Relaxed crystal structures

K8SnBi4 (Fd-3m), relaxed in r2SCAN+rVV10:
{"group": "Fd-3m", "origin": 2, "cell": {"a": 16.506}, "sites": [["Sn", "8a", 0.125, 0.125, 0.125], ["Bi", "32e", 0.2294, 0.2294, 0.2294], ["K", "16c", 0, 0, 0], ["K", "48f", 0.398, 0.125, 0.125]]}

CsBi (P212121), relaxed in r2SCAN+rVV10:
{"group": "P2_12_12_1", "cell": {"a": 7.625, "b": 7.643, "c": 13.526}, "sites": [["Cs", "4a", 0.4092, 0.9307, 0.0353], ["Cs", "4a", 0.1517, 0.6663, 0.3342], ["Bi", "4a", 0.3046, 0.1667, 0.283], ["Bi", "4a", 0.415, 0.4332, 0.1285]]}

Cs3Bi7 (P212121), relaxed in r2SCAN+rVV10:
{"group": "P2_12_12_1", "cell": {"a": 10.457, "b": 13.388, "c": 12.759}, "sites": [["Bi", "4a", 0.2352, 0.0717, 0.0773], ["Bi", "4a", 0.9675, 0.1488, 0.1324], ["Bi", "4a", 0.1883, 0.8528, 0.0572], ["Bi", "4a", 0.3129, 0.1253, 0.848], ["Bi", "4a", 0.8564, 0.0678, 0.9371], ["Bi", "4a", -0.0227, 0.8626, 0.8977], ["Bi", "4a", 0.0656, 0.0371, 0.7617], ["Cs", "4a", 0.5332, 0.9025, -0.0643], ["Cs", "4a", 1.0715, 0.3188, 0.9038], ["Cs", "4a", 0.8363, 0.8559, 0.19]]}

Cs3Bi2Sb5 (P41), relaxed in r2SCAN+rVV10:
{"group": "P4_1", "cell": {"a": 9.883, "c": 19}, "sites": [["Cs", "4a", 0.0561, 0.1571, 0], ["Cs", "4a", 0.249, 0.3909, 0.4883], ["Cs", "4a", 0.2544, 0.5799, 0.879], ["Bi", "4a", 0.0093, 0.7063, 0.2965], ["Bi", "4a", 0.0289, 0.7795, 0.1355], ["Sb", "4a", 0.0425, 0.352, 0.1699], ["Sb", "4a", 0.1301, 0.4449, 0.3002], ["Sb", "4a", 0.1525, 0.5462, 0.0786], ["Sb", "4a", 0.2262, 0.3244, 0.7008], ["Sb", "4a", 0.2359, 0.5939, 0.6662]]}

CsBi (P21/c), relaxed in r2SCAN+rVV10:
{"group": "P2_1/c", "cell": {"a": 16.238, "b": 7.638, "c": 14.442, "beta": 120.54}, "sites": [["Bi", "4e", 0.3971, 0.8965, 0.2513], ["Bi", "4e", 0.4327, 0.1625, 0.118], ["Cs", "4e", 0.3458, 0.3773, 0.2988], ["Cs", "4e", 0.3808, 0.6427, 0.0125], ["Bi", "4e", 0.9269, 0.7029, 0.3025], ["Bi", "4e", 0.9, 0.4336, 0.133], ["Cs", "4e", 0.8942, 0.1996, 0.3659], ["Cs", "4e", 0.8418, 0.9219, 0.026]]}

Rb3Bi2As5 (P41), relaxed in r2SCAN+rVV10:
{"group": "P4_1", "cell": {"a": 9.131, "c": 17.273}, "sites": [["Rb", "4a", 0.0585, 0.1488, 0], ["Rb", "4a", 0.254, 0.4136, 0.4824], ["Rb", "4a", 0.2625, 0.5772, 0.8824], ["Bi", "4a", 0.0218, 0.6879, 0.2992], ["Bi", "4a", 0.0395, 0.7668, 0.1244], ["As", "4a", 0.0306, 0.3492, 0.1653], ["As", "4a", 0.1256, 0.4176, 0.2896], ["As", "4a", 0.1435, 0.5153, 0.0749], ["As", "4a", 0.2147, 0.3382, 0.6977], ["As", "4a", 0.2274, 0.5896, 0.6672]]}

Cs2BiSb (P21/c), relaxed in r2SCAN+rVV10:
{"group": "P2_1/c", "cell": {"a": 16.074, "b": 7.489, "c": 14.41, "beta": 119.74}, "sites": [["Bi", "4e", 0.4015, 0.8881, 0.2584], ["Sb", "4e", 0.4311, 0.1542, 0.1253], ["Cs", "4e", 0.3527, 0.3723, 0.3134], ["Cs", "4e", 0.3728, 0.6328, 0.0132], ["Bi", "4e", 0.9261, 0.6938, 0.2996], ["Sb", "4e", 0.9057, 0.4243, 0.1384], ["Cs", "4e", 0.8916, 0.1916, 0.3665], ["Cs", "4e", 0.8407, 0.9147, 0.0246]]}

Cs7NbBi4 (Pmn21), relaxed in r2SCAN:
{"group": "Pmn2_1", "cell": {"a": 11.87, "b": 10.658, "c": 9.589}, "sites": [["Nb", "2a", 0, 0.8232, 0], ["Bi", "2a", 0, 0.8156, 0.2886], ["Bi", "2a", 0, 0.0758, 0.9258], ["Bi", "4b", 0.3042, 0.3025, 0.4086], ["Cs", "2a", 0, 0.1603, 0.3349], ["Cs", "4b", 0.2122, 0.3333, 0.7988], ["Cs", "2a", 0, 0.4684, 0.1275], ["Cs", "2a", 0, 0.5937, 0.604], ["Cs", "4b", 0.2906, 0.0282, 0.1214]]}

Rb7NbBi2Sb2 (P21), relaxed in r2SCAN+rVV10:
{"group": "P2_1", "cell": {"a": 10.014, "b": 9.081, "c": 11.321, "beta": 92.87}, "sites": [["Nb", "2a", 0.824, 0, 0.7408], ["Bi", "2a", 0.8201, 0.304, 0.7483], ["Bi", "2a", 0.093, 0.9217, 0.7522], ["Sb", "2a", 0.3047, 0.4063, 0.0667], ["Sb", "2a", 0.3076, 0.4095, 0.4667], ["Rb", "2a", 0.1707, 0.3443, 0.7616], ["Rb", "2a", 0.3459, 0.7937, 0.9746], ["Rb", "2a", 0.3335, 0.7987, 0.5412], ["Rb", "2a", 0.465, 0.1271, 0.7265], ["Rb", "2a", 0.5926, 0.6102, 0.7307], ["Rb", "2a", 0.0294, 0.1251, 0.0378], ["Rb", "2a", 0.0295, 0.1262, 0.4632]]}

Rb7NbBi2Sb2 (P21), relaxed in r2SCANh:
{"group": "P2_1", "cell": {"a": 10.075, "b": 9.239, "c": 11.426, "beta": 93.64}, "sites": [["Nb", "2a", 0.8253, 0, 0.7386], ["Bi", "2a", 0.8201, 0.2988, 0.7473], ["Bi", "2a", 0.0923, 0.9215, 0.7529], ["Sb", "2a", 0.3026, 0.4068, 0.0733], ["Sb", "2a", 0.3057, 0.4105, 0.4686], ["Rb", "2a", 0.1718, 0.3384, 0.765], ["Rb", "2a", 0.348, 0.7889, 0.9763], ["Rb", "2a", 0.3323, 0.794, 0.5445], ["Rb", "2a", 0.4679, 0.1244, 0.7188], ["Rb", "2a", 0.6064, 0.6113, 0.7255], ["Rb", "2a", 0.0282, 0.1254, 0.037], ["Rb", "2a", 0.0279, 0.1274, 0.4649]]}

Cs7NbBi2Sb2 (Pmn21), relaxed in r2SCAN+rVV10:
{"group": "Pmn2_1", "cell": {"a": 11.709, "b": 10.43, "c": 9.301}, "sites": [["Cs", "2a", 0, 0.0367, 0], ["Cs", "2a", 0, 0.3368, 0.2238], ["Cs", "2a", 0, 0.9193, 0.479], ["Cs", "4b", 0.2094, 0.5296, 0.4955], ["Cs", "4b", 0.2148, 0.1629, 0.6766], ["Nb", "2a", 0, 0.6776, 0.8725], ["Bi", "2a", 0, 0.4185, 0.8007], ["Bi", "2a", 0, 0.6837, 0.1688], ["Sb", "4b", 0.1933, 0.802, 0.7831]]}

Rb7NbBi2Sb2 (Pmn21), relaxed in r2SCAN+rVV10:
{"group": "Pmn2_1", "cell": {"a": 11.155, "b": 10.147, "c": 9}, "sites": [["Rb", "2a", 0, 0.0333, 0], ["Rb", "2a", 0, 0.343, 0.1893], ["Rb", "2a", 0, 0.9178, 0.4599], ["Rb", "4b", 0.2089, 0.5302, 0.4799], ["Rb", "4b", 0.2111, 0.1712, 0.6635], ["Nb", "2a", 0, 0.6797, 0.86], ["Bi", "4b", 0.2081, 0.8127, 0.763], ["Sb", "2a", 0, 0.4228, 0.7808], ["Sb", "2a", 0, 0.6844, 0.1583]]}

Rb7NbBi2Sb2 (Imma), relaxed in r2SCAN+rVV10:
{"group": "Imma", "cell": {"a": 11.811, "b": 11.787, "c": 16.763}, "sites": [["Nb", "4e", 0, 0.25, 0.1253], ["Bi", "8h", 0, 0.0549, 0.2197], ["Sb", "8i", 0.1882, 0.25, 0.0268], ["Rb", "4a", 0, 0, 0], ["Rb", "4e", 0, 0.25, 0.3896], ["Rb", "4e", 0, 0.25, 0.8479], ["Rb", "16j", 0.2773, 0.5107, 0.1286]]}

Rb2Bi (Pnma), relaxed in r2SCAN:
{"group": "Pnma", "cell": {"a": 16.381, "b": 6.223, "c": 10.911}, "sites": [["Rb", "4c", 0.0072, 0.25, 0.1646], ["Rb", "4c", 0.2094, 0.25, 0.9056], ["Rb", "4c", 0.2543, 0.25, 0.2402], ["Rb", "4c", 0.439, 0.25, 0.9119], ["Bi", "4c", 0.1578, 0.25, 0.5653], ["Bi", "4c", 0.3484, 0.25, 0.5888]]}
